Relaxed point defects in Ag2CuPTe4 (I-4)

Each is one defect in a periodic cell, named by the atoms that it adds and removes. Nearby atoms may have rearranged, and its site needn't be the most stable one. Unless it was free, the lattice is the bulk crystal's, which may come from another functional.

One interstitial Te atom (Ag12Cu6P6Te25, charge +1, atomic moments summing to 0.7 μB), relaxed in HSE06:
49
Lattice="-9.4095 3.1365 -5.7329 -3.1365 9.4095 5.7329 3.1365 9.4095 -5.7329" pbc="T T T"
Ag -6.36 15.734 -8.615
Te -4.633 11.149 -7.348
Te -7.993 7.535 -7.192
Te -7.899 13.941 -7.11
Ag -3.015 9.404 -5.892
Cu -6.221 6.257 -5.822
Cu -6.243 12.432 -5.848
Ag -3.197 15.657 -5.783
Ag -9.369 3.227 -5.724
Ag -9.318 9.376 -5.731
Cu -0.125 12.55 -5.691
Cu -6.388 18.754 -5.706
Ag -9.194 15.213 -5.088
Te 0.857 8.282 -4.658
Te -4.984 8.017 -4.452
Te -4.786 13.952 -4.358
Te -7.584 4.705 -4.312
Te -7.666 10.964 -4.297
Te -1.575 11.078 -4.224
Ag -8.648 19.811 -4.159
Te -7.369 17.01 -4.048
Ag -9.498 12.689 -2.953
P -6.226 3.19 -2.883
Ag -3.268 6.522 -2.874
P -6.356 9.399 -2.908
P -0.138 9.613 -2.847
P -6.021 15.41 -2.83
Ag -3.317 18.762 -2.753
Ag -3.245 12.556 -2.614
Te -4.733 4.552 -1.462
Te -7.849 8.047 -1.424
Te -1.441 8.04 -1.416
Te -4.833 10.624 -1.367
Te -11.028 10.795 -1.423
Te -1.164 14.083 -1.403
Te -7.73 14.24 -1.44
Te -1.664 1.705 -1.315
Te -4.605 16.787 -1.264
Cu -3.304 9.08 -0.105
Ag -6.326 12.414 -0.013
Cu -3.126 15.18 0.007
Te -1.824 4.815 1.32
Te -2.152 10.89 1.379
Te -8.117 10.984 1.435
Te -4.638 7.711 1.517
Te -1.071 14.588 1.529
Te -4.756 13.974 1.557
P -3.128 6.287 2.84
P -3.382 12.438 2.908

One interstitial Te atom (Ag12Cu6P6Te25), relaxed in HSE06:
49
Lattice="-9.4095 3.1365 -5.7329 -3.1365 9.4095 5.7329 3.1365 9.4095 -5.7329" pbc="T T T"
Ag -6.503 15.609 -8.545
Ag -6.469 9.725 -8.314
Te -7.974 7.614 -7.136
Te -4.43 11.154 -7.024
Te -7.945 13.744 -7.041
Cu -6.33 12.191 -5.822
Cu -6.388 6.221 -5.723
Cu -6.253 18.686 -5.72
Ag -9.196 15.704 -5.571
Ag -2.986 9.304 -5.498
Ag -2.783 15.504 -5.519
Te -5.687 14.635 -4.853
Te -5.134 7.997 -4.4
Te 1.446 7.953 -4.433
Te -7.749 4.656 -4.273
Te -1.184 10.954 -4.302
Te -7.718 10.928 -4.163
Te -7.876 17.576 -4.124
Te -3.412 14.026 -3.161
Ag -3.261 6.344 -3.12
P 0.072 9.35 -2.987
P -6.323 3.158 -2.919
Ag -9.518 12.741 -2.897
P -6.503 15.944 -2.908
P -6.586 9.198 -2.781
Ag -3.364 11.319 -2.723
Te -1.52 1.748 -1.564
Te -4.695 4.489 -1.607
Te -1.517 8.017 -1.642
Te -10.854 10.74 -1.483
Te -7.846 14.439 -1.46
Te -4.748 17.088 -1.49
Te -1.224 14.426 -1.361
Te -7.88 7.665 -1.239
Te -5.275 10.429 -1.054
Cu -2.985 9.582 -0.369
Cu -3.079 3.181 -0.151
Ag 0 6.402 -0.057
Cu -3.047 15.751 -0.112
Ag -6.277 12.806 -0.002
Te -1.736 4.774 1.333
Te -4.24 7.938 1.327
Te -1.818 11.141 1.284
Te -8.127 11.155 1.27
Te -4.402 14.157 1.347
Ag -6.343 9.431 2.656
P -2.994 6.359 2.77
P -3.17 12.588 2.79
Ag -3.015 9.424 5.508

One interstitial Te atom (Ag12Cu6P6Te25, charge -1, atomic moments summing to 0.6 μB), relaxed in HSE06:
49
Lattice="-9.4095 3.1365 -5.7329 -3.1365 9.4095 5.7329 3.1365 9.4095 -5.7329" pbc="T T T"
Ag -5.912 11.882 -10.697
Ag -5.984 9.654 -8.652
Te -7.799 7.856 -7.417
Te -4.497 11.351 -7.054
Te -7.959 13.934 -7.134
Cu -0.031 12.067 -6.188
Cu -6.442 6.361 -5.885
Ag -3.012 9.217 -5.814
Cu -6.408 12.468 -5.758
Ag -2.986 15.652 -5.468
Te -4.977 7.898 -4.437
Te -5.1 14.215 -4.414
Te -7.69 17.18 -4.427
Te -7.795 4.784 -4.342
Te -7.749 10.839 -4.336
Te -1.445 10.944 -4.322
Te 1.095 7.801 -4.186
Ag -3.08 6.363 -2.995
Ag -9.609 12.573 -2.97
P -6.276 9.415 -2.947
Ag -3.227 12.679 -2.928
P -6.4 15.71 -2.914
P -6.316 3.443 -2.813
Ag -9.534 6.433 -2.845
P -0.115 9.503 -2.834
Te -4.708 17.458 -2.082
Te -7.976 14.359 -1.562
Te -4.812 10.793 -1.472
Te -1.568 14.474 -1.471
Te -4.617 4.584 -1.378
Te -7.611 7.94 -1.436
Te -1.554 8.096 -1.363
Te -10.943 10.717 -1.39
Ag -1.667 18.056 -1.279
Te -0.72 1.952 -0.859
Cu -3.356 16.056 -0.427
Ag -6.316 12.676 -0.197
Ag -0.083 6.109 -0.065
Cu -9.325 9.204 -0.13
Ag -0.134 12.608 -0.083
Cu -3.251 9.42 0.001
Te -4.549 14.314 1.059
Te -1.958 4.593 1.249
Te -8.378 11.344 1.184
Te -1.915 11.138 1.352
Te -4.406 7.858 1.662
P -3.017 6.192 2.802
P -3.17 12.753 2.768
Te -6.289 10.723 2.962

One interstitial Te atom (Ag12Cu6P6Te25, charge -2), relaxed in HSE06:
49
Lattice="-9.4095 3.1365 -5.7329 -3.1365 9.4095 5.7329 3.1365 9.4095 -5.7329" pbc="T T T"
Ag -5.933 11.773 -10.654
Ag -5.966 9.592 -8.586
Ag -6.41 15.835 -8.526
Te -7.88 7.769 -7.457
Te -8 13.946 -7.085
Te -4.477 11.364 -7.032
Cu 0.01 12.029 -6.138
Cu -6.52 6.304 -5.885
Ag -3 9.203 -5.816
Cu -6.407 12.481 -5.752
Ag -2.95 15.608 -5.464
Te -5.008 7.871 -4.486
Te -5.103 14.229 -4.394
Te -7.67 17.182 -4.426
Te -7.873 4.727 -4.331
Te -7.755 10.833 -4.342
Te -1.454 10.933 -4.29
Te 1.059 7.727 -4.103
Ag -3.054 6.337 -3.102
P -6.27 9.403 -2.968
Ag -9.65 12.601 -3.004
Ag -3.22 12.699 -2.903
P -6.383 15.739 -2.876
P -6.284 3.466 -2.788
P -0.111 9.484 -2.813
Te -4.635 17.623 -2.149
Te -8.012 14.364 -1.6
Te -4.829 10.796 -1.467
Te -1.571 14.547 -1.472
Te -4.536 4.571 -1.375
Te -7.579 7.92 -1.435
Te -1.583 8.078 -1.385
Te -10.904 10.725 -1.38
Ag -1.617 18.058 -1.293
Te -0.694 1.831 -0.734
Cu -3.359 16.182 -0.509
Ag -6.296 12.733 -0.215
Ag -0.076 6.106 -0.108
Cu -9.287 9.2 -0.125
Cu -3.23 9.443 -0.017
Ag -0.192 12.656 -0.05
Te -4.49 14.411 0.892
Te -8.353 11.388 1.184
Te -1.927 4.59 1.262
Te -1.977 11.172 1.367
Te -4.362 7.85 1.631
P -2.974 6.205 2.798
P -3.363 12.716 2.776
Te -6.279 10.744 2.961

One Te vacancy (Ag12Cu6P6Te23), loosely relaxed in r2SCAN+rVV10:
47
Lattice="-9.4095 3.1365 -5.7329 -3.1365 9.4095 5.7329 3.1365 9.4095 -5.7329" pbc="T T T"
Ag -6.233 9.506 -8.5
Te -7.926 7.7 -7.121
Te -7.899 13.928 -7.123
Te -4.497 11.128 -7.024
Cu -6.566 12.072 -6.156
Cu -6.371 6.269 -5.796
Ag -9.385 9.506 -5.671
Ag -9.391 15.73 -5.697
Cu -6.344 18.767 -5.712
Ag -9.382 21.903 -5.744
Ag -3.075 9.242 -5.566
Te -5.008 7.843 -4.362
Te -1.286 10.865 -4.355
Te -7.686 4.676 -4.322
Te 1.375 7.838 -4.329
Te -7.67 11.045 -4.198
Te -7.647 17.206 -4.223
P -6.144 15.533 -3.055
P -6.304 3.139 -2.907
Ag -9.446 6.309 -2.876
Ag -3.176 6.313 -2.866
P -6.291 9.417 -2.872
P 0.039 9.363 -2.863
Ag -3.264 18.905 -2.852
Ag -9.469 12.723 -2.73
Ag -2.674 12.175 -2.443
Te -4.811 17.038 -1.497
Te -1.501 1.727 -1.436
Te -4.676 4.407 -1.428
Te -7.838 8.049 -1.374
Te -1.565 8.062 -1.39
Te -10.99 10.749 -1.428
Te -4.792 10.835 -1.353
Te -7.754 14.448 -1.405
Te -1.561 14.387 -1.354
Ag -5.851 6.533 -0.413
Cu -3.075 3.074 -0.012
Cu -3.189 9.434 -0.009
Ag -6.328 12.62 0.013
Cu -3.245 15.749 -0.021
Te -8.12 11.046 1.331
Te -1.788 4.756 1.355
Te -1.798 11.049 1.398
Te -4.518 14.097 1.39
Te -4.52 7.861 1.491
P -3.14 6.258 2.845
P -3.153 12.572 2.851

One Te vacancy (Ag12Cu6P6Te23, charge +2), relaxed in r2SCAN+rVV10:
47
Lattice="-9.4095 3.1365 -5.7329 -3.1365 9.4095 5.7329 3.1365 9.4095 -5.7329" pbc="T T T"
Ag -6.309 9.446 -8.618
P -3.175 12.517 -8.597
Te -7.852 7.667 -7.141
Te -4.578 11.02 -7.123
Te -7.844 13.936 -7.138
Cu -6.531 12.109 -6.096
Cu -6.386 6.282 -5.674
Ag -9.298 9.513 -5.712
Cu -6.345 18.78 -5.7
Ag -3.099 9.394 -5.491
Te 1.385 7.86 -4.414
Te -7.686 4.648 -4.287
Te -4.977 7.871 -4.314
Te -1.203 10.902 -4.347
Te -7.672 17.188 -4.298
Te -7.654 11.045 -4.179
Ag -3.194 6.244 -2.857
Ag -9.465 6.322 -2.92
P 0.066 9.348 -2.859
P -6.285 15.688 -2.862
Ag -3.261 18.872 -2.866
P -6.295 9.428 -2.812
Ag -9.474 12.686 -2.784
Ag -2.7 12.124 -2.446
Te -1.477 1.726 -1.49
Te -4.707 4.396 -1.369
Te -7.873 8.036 -1.388
Te -1.545 8.028 -1.422
Te -10.976 10.764 -1.43
Te -7.842 14.425 -1.371
Te -1.579 14.392 -1.435
Te -4.837 17.111 -1.4
Te -4.795 10.833 -1.294
Ag -5.901 6.523 -0.37
Cu -3.012 3.084 -0.047
Cu -3.16 9.393 -0.013
Ag -12.489 12.531 -0.037
Ag -6.345 12.648 0.033
Ag -0.012 12.59 -0.049
Cu -3.234 15.732 -0.042
Te -1.751 4.795 1.292
Te -8.106 11.045 1.339
Te -1.764 11.032 1.349
Te -4.494 14.091 1.391
Te -4.516 7.865 1.489
P -3.117 6.273 2.824
P -3.112 12.554 2.819

One Te vacancy (Ag12Cu6P6Te23, charge -2), relaxed in r2SCAN+rVV10:
47
Lattice="-9.4095 3.1365 -5.7329 -3.1365 9.4095 5.7329 3.1365 9.4095 -5.7329" pbc="T T T"
Ag -6.257 12.528 -11.403
Ag -6.331 9.549 -8.427
Ag -6.132 15.706 -8.339
Te -7.958 7.621 -7.084
Te -4.733 11.43 -6.964
Te -7.516 14.051 -6.587
Ag -3.216 9.441 -5.881
Cu -6.292 6.197 -5.832
Cu -6.316 18.678 -5.76
Ag -9.348 9.66 -5.655
Cu -5.633 13.186 -5.128
Ag -3.743 14.976 -5.09
Te -1.316 10.851 -4.468
Te -7.327 11.171 -4.476
Te 1.296 7.811 -4.364
Te -4.945 7.855 -4.415
Te -7.61 4.679 -4.255
Te -7.69 17.253 -4.183
Ag -3.391 12.696 -3.424
P -6.15 15.51 -3.123
Ag -9.406 12.473 -2.989
Ag -3.238 6.22 -2.903
P -6.258 9.418 -2.899
P -6.216 3.162 -2.795
P 0.062 9.441 -2.842
Te -4.646 10.868 -1.61
Te -1.635 14.217 -1.637
Te -7.787 14.279 -1.551
Te -1.595 8.042 -1.518
Te -4.823 17.03 -1.487
Te -1.577 1.726 -1.43
Te -10.99 10.756 -1.427
Te -4.824 4.624 -1.232
Te -7.566 7.981 -1.116
Cu -3.181 15.637 -0.164
Cu -3.299 9.346 -0.067
Ag -6.292 12.47 -0.086
Cu -3.078 3.22 -0.012
Ag -0.045 12.624 0.012
Te -4.637 7.554 1.228
Te -1.862 10.976 1.312
Te -4.537 14.048 1.345
Te -8.109 10.983 1.375
Te -1.594 4.722 1.453
P -3.124 6.232 2.796
Ag -6.247 9.329 2.792
P -3.181 12.505 2.827

One Te vacancy (Ag12Cu6P6Te23, charge -1, atomic moments summing to 0.7 μB), loosely relaxed in r2SCAN+rVV10:
47
Lattice="-9.4095 3.1365 -5.7329 -3.1365 9.4095 5.7329 3.1365 9.4095 -5.7329" pbc="T T T"
Ag -6.291 12.554 -11.408
Ag -6.285 9.534 -8.478
P -3.111 12.571 -8.52
Ag -6.119 15.69 -8.344
Te -7.914 7.619 -7.13
Te -4.75 11.414 -6.939
Te -7.59 14.126 -6.579
Cu -6.245 6.198 -5.863
Ag -3.169 9.442 -5.809
Cu -6.291 18.744 -5.809
Ag -9.329 9.588 -5.683
Cu -5.725 13.174 -5.117
Ag -3.766 14.967 -5.028
Te -4.909 7.824 -4.407
Te 1.306 7.788 -4.381
Te -1.282 10.857 -4.41
Te -7.34 11.117 -4.439
Te -7.599 4.685 -4.288
Te -7.599 17.225 -4.267
Ag -3.421 12.658 -3.414
P -6.078 15.466 -3.198
Ag -9.411 12.47 -2.984
P -6.208 9.41 -2.902
Ag -3.249 6.194 -2.84
P 0.104 9.388 -2.827
Te -1.667 14.223 -1.662
Te -4.639 10.872 -1.579
Te -7.744 14.276 -1.617
Te -1.571 8.04 -1.482
Te -4.829 17.016 -1.522
Te -1.602 1.754 -1.426
Te -11.022 10.782 -1.428
Te -4.881 4.621 -1.172
Te -7.553 8.042 -1.186
Cu -3.204 15.628 -0.164
Cu -3.287 9.342 -0.06
Ag -6.304 12.493 -0.091
Cu -3.096 3.236 0.016
Ag -0.12 12.701 0.052
Te -4.651 7.554 1.211
Te -1.875 10.975 1.328
Te -8.104 11.007 1.386
Te -4.562 14.061 1.362
Te -1.605 4.727 1.47
P -3.137 6.242 2.79
Ag -6.241 9.328 2.791
P -3.191 12.518 2.827

One Te vacancy (Ag12Cu6P6Te23, charge +1, atomic moments summing to 0.7 μB), relaxed in r2SCAN+rVV10:
47
Lattice="-9.4095 3.1365 -5.7329 -3.1365 9.4095 5.7329 3.1365 9.4095 -5.7329" pbc="T T T"
Ag -6.288 9.45 -8.593
P -3.174 12.527 -8.618
Te -7.882 7.676 -7.124
Te -4.563 11.06 -7.103
Te -7.877 13.935 -7.126
Cu -6.541 12.11 -6.105
Cu -6.375 6.275 -5.71
Ag -9.318 9.531 -5.704
Cu -6.34 18.77 -5.704
Ag -3.089 9.359 -5.526
Te 1.381 7.856 -4.384
Te -7.69 4.663 -4.292
Te -4.978 7.862 -4.334
Te -1.226 10.901 -4.35
Te -7.661 17.184 -4.281
Te -7.652 11.053 -4.174
Ag -9.47 6.323 -2.896
Ag -3.197 6.258 -2.852
P 0.055 9.355 -2.867
P -6.218 15.611 -2.947
Ag -3.265 18.871 -2.86
P -6.285 9.42 -2.836
Ag -9.473 12.705 -2.754
Ag -2.688 12.134 -2.432
Te -1.481 1.719 -1.476
Te -4.702 4.39 -1.382
Te -7.855 8.042 -1.384
Te -1.556 8.045 -1.416
Te -10.978 10.748 -1.432
Te -7.803 14.435 -1.379
Te -1.584 14.396 -1.41
Te -4.836 17.082 -1.437
Te -4.803 10.838 -1.312
Ag -5.873 6.53 -0.392
Cu -3.018 3.082 -0.041
Cu -3.177 9.411 -0.016
Ag -12.489 12.516 -0.034
Ag -6.342 12.642 0.037
Ag -0.018 12.6 -0.028
Cu -3.245 15.744 -0.033
Te -1.756 4.79 1.308
Te -8.11 11.04 1.337
Te -1.775 11.035 1.366
Te -4.501 14.093 1.394
Te -4.512 7.862 1.49
P -3.125 6.263 2.83
P -3.124 12.559 2.83

One Te vacancy (Ag12Cu6P6Te23, charge +1, atomic moments summing to 0.7 μB), relaxed in HSE06:
47
Lattice="-9.4095 3.1365 -5.7329 -3.1365 9.4095 5.7329 3.1365 9.4095 -5.7329" pbc="T T T"
Ag -6.281 9.424 -8.592
P -3.17 12.529 -8.618
Te -7.915 7.651 -7.15
Te -4.522 11.048 -7.151
Te -7.908 13.911 -7.151
Cu -6.484 12.125 -6.101
Cu -6.371 6.28 -5.71
Ag -9.311 9.532 -5.703
Cu -6.329 18.768 -5.701
Ag -3.085 9.353 -5.525
Te -7.673 4.638 -4.272
Te -5 7.897 -4.31
Te 1.383 7.881 -4.348
Te -1.207 10.867 -4.33
Te -7.635 17.155 -4.267
Te -7.626 11.032 -4.173
Ag -3.195 6.249 -2.859
Ag -9.48 6.321 -2.899
P 0.056 9.347 -2.859
P -6.254 15.658 -2.886
Ag -3.262 18.87 -2.862
P -6.281 9.441 -2.839
Ag -9.49 12.699 -2.76
Ag -2.761 12.163 -2.513
Te -1.466 1.749 -1.48
Te -4.739 4.372 -1.402
Te -1.514 8.05 -1.44
Te -7.822 8.074 -1.425
Te -11.021 10.726 -1.447
Te -7.794 14.441 -1.382
Te -1.55 14.385 -1.442
Te -4.84 17.066 -1.425
Te -4.819 10.8 -1.326
Ag -5.926 6.486 -0.354
Cu -3.022 3.089 -0.021
Cu -3.141 9.411 -0.01
Ag -12.5 12.521 -0.036
Ag -6.334 12.638 0.027
Ag -0.014 12.602 -0.024
Cu -3.202 15.74 -0.023
Te -1.78 4.831 1.327
Te -8.123 11.067 1.353
Te -1.797 11.08 1.386
Te -4.482 14.07 1.404
Te -4.499 7.837 1.482
P -3.14 6.27 2.825
P -3.137 12.569 2.836

One Te vacancy (Ag12Cu6P6Te23), relaxed in HSE06:
47
Lattice="-9.4095 3.1365 -5.7329 -3.1365 9.4095 5.7329 3.1365 9.4095 -5.7329" pbc="T T T"
Ag -6.322 15.719 -8.607
Ag -6.209 9.472 -8.5
Te -7.955 7.671 -7.122
Te -4.465 11.134 -7.055
Te -7.945 13.909 -7.143
Cu -6.527 12.1 -6.138
Cu -6.354 6.26 -5.78
Ag -9.381 9.519 -5.676
Ag -9.397 15.744 -5.7
Cu -6.34 18.763 -5.706
Ag -9.391 21.905 -5.736
Ag -3.067 9.226 -5.589
Te -7.672 4.649 -4.285
Te -5.029 7.888 -4.342
Te 1.376 7.851 -4.285
Te -1.266 10.831 -4.345
Te -7.65 11.02 -4.185
Te -7.627 17.169 -4.222
P -6.164 15.553 -3.019
P -6.3 3.141 -2.895
Ag -3.175 6.302 -2.885
P -6.278 9.438 -2.865
P 0.033 9.355 -2.861
Ag -3.271 18.894 -2.849
Ag -9.475 12.733 -2.74
Ag -2.738 12.201 -2.514
Te -1.482 1.748 -1.452
Te -4.7 4.399 -1.452
Te -4.818 17.013 -1.495
Te -7.811 8.092 -1.418
Te -1.535 8.07 -1.424
Te -11.021 10.738 -1.446
Te -4.81 10.801 -1.358
Te -1.531 14.382 -1.395
Te -7.737 14.458 -1.414
Ag -5.902 6.493 -0.379
Cu -3.071 3.08 -0.003
Cu -3.162 9.427 0.006
Ag -6.331 12.621 -0.001
Cu -3.207 15.743 -0.02
Te -8.137 11.074 1.347
Te -1.806 4.801 1.369
Te -1.824 11.096 1.411
Te -4.497 14.065 1.395
Te -4.501 7.826 1.494
P -3.147 6.266 2.848
P -3.16 12.586 2.862

One Te vacancy (Ag12Cu6P6Te23, charge -1, atomic moments summing to 0.7 μB), relaxed in HSE06:
47
Lattice="-9.4095 3.1365 -5.7329 -3.1365 9.4095 5.7329 3.1365 9.4095 -5.7329" pbc="T T T"
Ag -6.336 9.359 -8.632
Te -4.501 11.042 -7.225
Te -7.947 7.6 -7.122
Te -7.513 14.104 -6.826
Cu -6.174 6.207 -5.912
Cu -6.242 12.191 -5.922
Ag -3.04 9.236 -5.718
Ag 3.025 9.561 -5.692
Ag -9.355 15.704 -5.593
Ag -4.846 14.629 -5.464
Te -1.135 10.754 -4.502
Te 1.339 7.838 -4.357
Te -7.579 4.707 -4.312
Te -4.945 7.878 -4.345
Te -7.516 17.303 -4.325
Te -7.602 10.942 -4.246
P -6.05 15.629 -3.214
P -6.163 9.484 -2.87
Ag -9.489 12.718 -2.912
P -6.252 3.213 -2.823
P 0.144 9.387 -2.839
Ag -2.598 12.31 -2.82
Ag -3.369 6.256 -2.634
Ag -8.977 6.394 -2.508
Te -7.606 14.384 -1.657
Te -4.709 17.013 -1.613
Te -4.615 10.91 -1.526
Te -1.68 1.907 -1.439
Te -1.5 8.112 -1.433
Te -11.096 10.9 -1.447
Te -1.44 14.345 -1.421
Te -7.419 8.235 -1.107
Te -5.215 4.735 -1.022
Cu -9.401 9.524 -0.136
Ag -6.219 12.612 -0.06
Cu -3.205 15.645 -0.07
Cu -3.217 3.458 0.006
Ag -0.034 6.316 0.028
Cu -3.314 9.327 0.004
Te -4.617 7.45 1.177
Te -1.949 11.102 1.323
Te -8.057 11.154 1.396
Te -4.591 14.172 1.515
Te -1.661 4.727 1.599
Ag -6.144 9.36 2.72
P -3.109 6.308 2.813
P -3.224 12.596 2.853

One Te vacancy (Ag12Cu6P6Te23, charge -2), loosely relaxed in HSE06:
47
Lattice="-9.4095 3.1365 -5.7329 -3.1365 9.4095 5.7329 3.1365 9.4095 -5.7329" pbc="T T T"
Ag -6.451 9.412 -8.536
Te -4.478 11.032 -7.232
Te -7.98 7.571 -7.077
Te -7.332 14.132 -6.751
Cu -6.22 6.132 -5.914
Cu -6.039 12.261 -5.802
Ag -3.126 9.163 -5.693
Ag -9.425 9.53 -5.696
Ag 3.005 9.487 -5.719
Ag -9.213 15.721 -5.579
Ag -5.02 14.816 -5.397
Te -1.186 10.699 -4.583
Te -7.609 4.657 -4.322
Te -5.03 7.847 -4.343
Te 1.299 7.834 -4.342
Te -7.552 10.989 -4.252
Te -7.569 17.419 -4.19
P -6.063 15.728 -3.169
Ag -9.447 12.75 -2.934
P -6.243 3.202 -2.825
P 0.082 9.41 -2.846
P -6.192 9.476 -2.846
Ag -2.572 12.252 -2.831
Ag -3.382 6.205 -2.683
Ag -9.042 6.45 -2.63
Te -7.586 14.414 -1.627
Te -1.563 8.04 -1.519
Te -11.08 10.886 -1.489
Te -4.591 10.868 -1.517
Te -4.688 17.039 -1.545
Te -1.662 1.888 -1.444
Te -1.405 14.289 -1.425
Te -5.18 4.736 -1.097
Te -7.47 8.199 -1.12
Cu -9.42 9.511 -0.102
Ag -6.176 12.601 -0.097
Cu -3.156 15.625 -0.099
Cu -3.273 3.409 -0.011
Cu -3.237 9.304 0.017
Te -4.613 7.473 1.201
Te -1.89 11.128 1.285
Te -8.042 11.169 1.365
Te -1.68 4.734 1.524
Te -4.559 14.149 1.489
Ag -6.171 9.375 2.719
P -3.114 6.285 2.801
P -3.21 12.576 2.839

One Te vacancy (Ag12Cu6P6Te23, charge +2), relaxed in HSE06:
47
Lattice="-9.4095 3.1365 -5.7329 -3.1365 9.4095 5.7329 3.1365 9.4095 -5.7329" pbc="T T T"
Ag -6.315 9.425 -8.621
P -3.163 12.515 -8.604
Te -7.881 7.638 -7.171
Te -4.533 11.004 -7.184
Te -7.863 13.91 -7.176
Cu -6.471 12.114 -6.099
Cu -6.393 6.29 -5.663
Ag -9.276 9.522 -5.71
Cu -6.328 18.772 -5.696
Ag -3.099 9.408 -5.476
Te 1.384 7.893 -4.38
Te -7.668 4.614 -4.272
Te -4.992 7.897 -4.285
Te -1.177 10.88 -4.33
Te -7.649 17.164 -4.279
Te -7.62 11.033 -4.172
Ag -9.476 6.328 -2.939
P 0.067 9.344 -2.854
Ag -3.25 18.868 -2.865
Ag -3.196 6.229 -2.847
P -6.29 9.446 -2.818
Ag -9.505 12.666 -2.795
P -6.354 15.776 -2.762
Ag -2.783 12.15 -2.532
Te -1.453 1.757 -1.492
Te -1.547 14.371 -1.465
Te -4.755 4.373 -1.377
Te -1.497 8.034 -1.443
Te -7.839 8.064 -1.432
Te -11.024 10.722 -1.445
Te -7.843 14.43 -1.371
Te -4.843 17.103 -1.372
Te -4.821 10.799 -1.31
Ag -5.953 6.483 -0.325
Ag -0.001 12.583 -0.052
Cu -3.012 3.093 -0.037
Cu -3.133 9.391 -0.019
Ag -12.496 12.53 -0.049
Ag -6.332 12.653 0.035
Cu -3.186 15.725 -0.027
Te -1.776 4.84 1.296
Te -8.11 11.063 1.354
Te -1.786 11.07 1.359
Te -4.47 14.075 1.414
Te -4.5 7.841 1.481
P -3.134 6.271 2.812
P -3.119 12.56 2.819
